Relaxed structures: P63/m Nb3Se4(10-10) on P-3m1 PdTe2(0001)

2 cells of Nb3Se4(10-10) on 5 of PdTe2(0001), with [0001] along [1-100]; the film is strained by +1.2% and +0.8% in the plane and −0.6% along its normal. The learned potential PET-MAD placed the film on the substrate, for up to three pairs of terminations. DFT then relaxed up to 6 Å on each side of the interface, with the rest of the substrate held and the rest of the film rigid, and the same atoms of each slab alone.

The interface (24 Nb, 15 Pd, 32 Se and 30 Te atoms), relaxed in r2SCAN+rVV10:
101
Lattice="0 7.0247 0 -10.1392 -3.5123 0 0 0 44.8" pbc="T T F"
Te -8.113 -2.342 6.888
Te -6.085 1.171 6.888
Te -2.03 1.171 6.888
Te -4.058 4.683 6.888
Te -0.002 4.683 6.888
Pd -8.113 -0.001 8.257
Pd -4.057 -0.001 8.257
Pd -0.002 -0.001 8.257
Pd -6.085 3.511 8.257
Pd -2.03 3.511 8.257
Te -6.087 -1.171 9.6
Te -8.115 2.341 9.6
Te -4.059 2.341 9.6
Te -0.003 2.341 9.6
Te -2.031 5.853 9.6
Te -8.111 -2.342 12.062
Te -6.084 1.171 12.062
Te -2.028 1.171 12.062
Te -4.056 4.683 12.062
Te 0 4.683 12.062
Pd -8.111 0 13.43
Pd -4.056 0 13.43
Pd 0 0 13.43
Pd -6.084 3.512 13.43
Pd -2.028 3.512 13.43
Te -6.084 -1.171 14.797
Te -8.111 2.342 14.797
Te -4.056 2.342 14.797
Te 0 2.342 14.797
Te -2.028 5.854 14.797
Te -4.044 4.6 17.146
Te -6.065 1.137 17.184
Te -1.982 1.053 17.176
Te -10.105 1.177 17.225
Te -8.011 -2.285 17.256
Pd -4.061 -0.08 18.506
Pd -1.974 3.442 18.492
Pd -8.049 0.038 18.599
Pd -10.087 3.508 18.562
Pd -6.064 3.516 18.596
Te -10.071 -1.185 19.876
Te -3.985 2.387 19.931
Te -8.093 2.382 19.957
Te -2.242 5.761 20.025
Te -5.935 -1.027 20.191
Nb -3.84 0.369 21.973
Nb -3.737 4.231 22.122
Se -1.335 0.591 22.584
Se -1.237 4.082 22.64
Se -5.076 2.31 23.352
Se -5.088 -1.191 23.575
Nb -2.547 2.352 24.004
Nb -2.522 5.842 24.055
Se -0.138 2.341 25.449
Se -0.122 5.862 25.458
Se -3.192 0.595 25.933
Se -7.124 0.587 25.953
Se -7.111 4.099 25.952
Se -3.189 4.082 25.951
Nb -5.243 -1.159 26.319
Nb -5.244 2.33 26.29
Nb -9.634 -2.917 27.248
Nb -9.635 0.579 27.245
Nb -1.779 2.335 27.471
Nb -1.779 5.847 27.471
Nb -6.178 0.594 28.391
Nb -6.178 4.106 28.391
Se -4.303 -1.161 28.74
Se -4.303 2.351 28.74
Se -8.248 -1.158 28.778
Se -8.248 2.354 28.778
Se -1.141 0.575 29.263
Se -1.141 4.088 29.263
Nb -8.915 -2.926 30.755
Nb -8.915 0.586 30.755
Se -6.35 0.619 31.173
Se -6.35 4.131 31.173
Se -0.023 2.339 32.194
Se -0.023 5.851 32.194
Nb -7.596 -1.139 32.615
Nb -7.596 2.373 32.615
Se -5.296 -1.147 34.202
Se -5.296 2.365 34.202
Se -2.179 0.603 34.469
Se -2.179 4.115 34.469
Se -8.348 0.607 34.584
Se -8.348 4.12 34.584
Nb -0.281 2.359 34.889
Nb -0.281 5.871 34.889
Nb -4.661 0.607 36.002
Nb -4.661 4.119 36.002
Nb -7.003 -1.147 36.146
Nb -7.003 2.365 36.146
Nb -1.351 0.612 36.852
Nb -1.351 4.124 36.852
Se -9.657 -1.147 37.41
Se -9.657 2.365 37.41
Se -3.247 2.363 37.579
Se -3.247 5.876 37.579
Se -6.388 0.61 37.917
Se -6.388 4.122 37.917

The strained slab of P63/m Nb3Se4(10-10) alone (24 Nb and 32 Se atoms), relaxed in r2SCAN+rVV10:
56
Lattice="0 7.0247 0 -10.1392 -3.5123 0 0 0 28.8" pbc="T T F"
Nb -3.677 0.592 6.534
Nb -3.677 4.105 6.534
Se -1.2 0.592 6.698
Se -1.2 4.104 6.698
Se -5.062 -1.164 7.803
Se -5.062 2.349 7.803
Nb -2.432 2.347 8.202
Nb -2.432 5.86 8.202
Se -0.08 2.35 9.75
Se -0.08 5.862 9.75
Se -3.119 0.592 10.229
Se -3.119 4.104 10.229
Se -7.055 0.595 10.266
Se -7.055 4.108 10.266
Nb -5.181 -1.162 10.626
Nb -5.181 2.35 10.626
Nb -9.574 -2.92 11.544
Nb -9.574 0.593 11.544
Nb -1.718 2.34 11.78
Nb -1.718 5.853 11.78
Nb -6.117 0.599 12.7
Nb -6.117 4.112 12.7
Se -4.242 -1.156 13.049
Se -4.242 2.357 13.049
Se -8.187 -1.153 13.088
Se -8.187 2.36 13.088
Se -1.08 0.581 13.573
Se -1.08 4.093 13.573
Nb -8.854 -2.921 15.064
Nb -8.854 0.592 15.064
Se -6.289 0.625 15.482
Se -6.289 4.137 15.482
Se -10.101 -1.168 16.503
Se -10.101 2.345 16.503
Nb -7.534 -1.133 16.925
Nb -7.534 2.379 16.925
Se -5.235 -1.142 18.512
Se -5.235 2.37 18.512
Se -2.118 0.608 18.778
Se -2.118 4.121 18.778
Se -8.287 0.613 18.893
Se -8.287 4.125 18.893
Nb -0.219 2.364 19.199
Nb -0.219 5.877 19.199
Nb -4.599 0.612 20.311
Nb -4.599 4.124 20.311
Nb -6.941 -1.142 20.455
Nb -6.941 2.37 20.455
Nb -1.289 0.617 21.162
Nb -1.289 4.13 21.162
Se -9.595 -1.142 21.719
Se -9.595 2.371 21.719
Se -3.186 2.369 21.888
Se -3.186 5.881 21.888
Se -6.326 0.615 22.226
Se -6.326 4.127 22.226

The interface (24 Nb, 15 Pd, 32 Se and 30 Te atoms), relaxed in r2SCAN+rVV10:
101
Lattice="0 7.0247 0 -10.1392 -3.5123 0 0 0 44.8" pbc="T T F"
Te -8.113 -2.342 6.748
Te -6.085 1.171 6.748
Te -2.03 1.171 6.748
Te -4.058 4.683 6.748
Te -0.002 4.683 6.748
Pd -8.113 -0.001 8.116
Pd -4.057 -0.001 8.116
Pd -0.002 -0.001 8.116
Pd -6.085 3.511 8.116
Pd -2.03 3.511 8.116
Te -6.087 -1.171 9.459
Te -8.115 2.341 9.459
Te -4.059 2.341 9.459
Te -0.003 2.341 9.459
Te -2.031 5.853 9.459
Te -8.111 -2.342 11.921
Te -6.084 1.171 11.921
Te -2.028 1.171 11.921
Te -4.056 4.683 11.921
Te 0 4.683 11.921
Pd -8.111 0 13.289
Pd -4.056 0 13.289
Pd 0 0 13.289
Pd -6.084 3.512 13.289
Pd -2.028 3.512 13.289
Te -6.084 -1.171 14.656
Te -8.111 2.342 14.656
Te -4.056 2.342 14.656
Te 0 2.342 14.656
Te -2.028 5.854 14.656
Te -8.079 -2.353 17.072
Te -6.028 1.211 17.073
Te -2.007 1.242 17.1
Te 0 4.719 17.071
Te -4.015 4.755 17.09
Pd -8.088 0.002 18.375
Pd -0.022 0.039 18.451
Pd -4.023 0.058 18.456
Pd -6.008 3.552 18.456
Pd -2.011 3.568 18.454
Te -10.116 -1.127 19.75
Te -8.092 2.361 19.674
Te -6.057 -1.117 19.763
Te -3.928 2.372 19.896
Te -2.118 5.872 19.908
Se -8.091 -1.183 22.484
Se -8.052 2.329 22.625
Se -1.001 0.599 22.777
Se -1.003 4.068 22.768
Se -4.83 0.549 22.913
Se -4.839 4.119 22.922
Nb -2.989 2.34 23.356
Nb -2.936 5.846 23.361
Nb -7.37 0.497 24.253
Nb -7.376 4.159 24.252
Nb -9.823 -1.182 24.395
Nb -9.882 2.337 24.383
Nb -3.984 0.578 25.395
Nb -3.981 4.093 25.397
Se -6.024 -1.179 25.795
Se -6.047 2.334 25.763
Se -2.109 2.334 25.78
Se -2.108 5.849 25.798
Se -9.12 -2.942 26.164
Se -9.118 0.581 26.16
Nb -6.775 0.573 27.724
Nb -6.775 4.085 27.724
Se -4.21 0.606 28.142
Se -4.21 4.118 28.142
Se -8.022 -1.187 29.163
Se -8.022 2.326 29.163
Nb -5.455 -1.152 29.585
Nb -5.455 2.36 29.585
Se -3.082 2.364 31.073
Se -3.082 5.876 31.073
Se -10.063 -2.92 31.598
Se -10.063 0.593 31.598
Se -6.121 0.587 31.556
Se -6.121 4.099 31.556
Nb -8.19 -1.161 31.946
Nb -8.19 2.351 31.946
Nb -2.449 0.607 32.865
Nb -2.449 4.12 32.865
Nb -4.709 -1.154 33.103
Nb -4.709 2.359 33.103
Nb -9.106 -2.913 34.011
Nb -9.106 0.599 34.011
Se -7.232 -1.157 34.359
Se -7.232 2.355 34.359
Se -1.033 2.358 34.405
Se -1.033 5.87 34.405
Se -4.075 0.602 34.896
Se -4.075 4.114 34.896
Nb -1.725 0.602 36.391
Nb -1.725 4.114 36.391
Se -9.227 -2.912 36.816
Se -9.227 0.601 36.816
Se -2.964 2.358 37.913
Se -2.964 5.871 37.913
Nb -0.495 2.36 38.072
Nb -0.495 5.872 38.072

The strained slab of P63/m Nb3Se4(10-10) alone (24 Nb and 32 Se atoms), relaxed in r2SCAN+rVV10:
56
Lattice="0 7.0247 0 -10.1392 -3.5123 0 0 0 28.8" pbc="T T F"
Se -8.03 -1.162 6.617
Se -8.03 2.35 6.617
Se -0.983 0.596 6.902
Se -0.983 4.108 6.902
Se -4.718 0.594 7.077
Se -4.718 4.106 7.077
Nb -2.871 2.352 7.618
Nb -2.871 5.864 7.618
Nb -7.327 0.592 8.376
Nb -7.327 4.105 8.376
Nb -9.778 -1.16 8.501
Nb -9.778 2.352 8.501
Nb -3.923 0.598 9.592
Nb -3.923 4.111 9.592
Se -6.002 -1.162 9.913
Se -6.002 2.351 9.913
Se -2.032 2.354 10.028
Se -2.032 5.866 10.028
Se -9.055 -2.919 10.29
Se -9.055 0.593 10.29
Nb -6.769 0.587 11.877
Nb -6.769 4.099 11.877
Se -4.204 0.62 12.296
Se -4.204 4.132 12.296
Se -8.016 -1.173 13.316
Se -8.016 2.34 13.316
Nb -5.449 -1.138 13.738
Nb -5.449 2.374 13.738
Se -3.076 2.378 15.226
Se -3.076 5.89 15.226
Se -6.115 0.601 15.71
Se -6.115 4.113 15.71
Se -10.057 -2.906 15.751
Se -10.057 0.607 15.751
Nb -8.184 -1.147 16.099
Nb -8.184 2.365 16.099
Nb -2.443 0.621 17.018
Nb -2.443 4.134 17.018
Nb -4.703 -1.14 17.256
Nb -4.703 2.373 17.256
Nb -9.1 -2.899 18.164
Nb -9.1 0.613 18.164
Se -7.226 -1.143 18.513
Se -7.226 2.369 18.513
Se -1.027 2.372 18.558
Se -1.027 5.884 18.558
Se -4.069 0.616 19.049
Se -4.069 4.128 19.049
Nb -1.72 0.616 20.544
Nb -1.72 4.128 20.544
Se -9.221 -2.898 20.969
Se -9.221 0.615 20.969
Se -2.958 2.372 22.066
Se -2.958 5.885 22.066
Nb -0.489 2.374 22.226
Nb -0.489 5.886 22.226
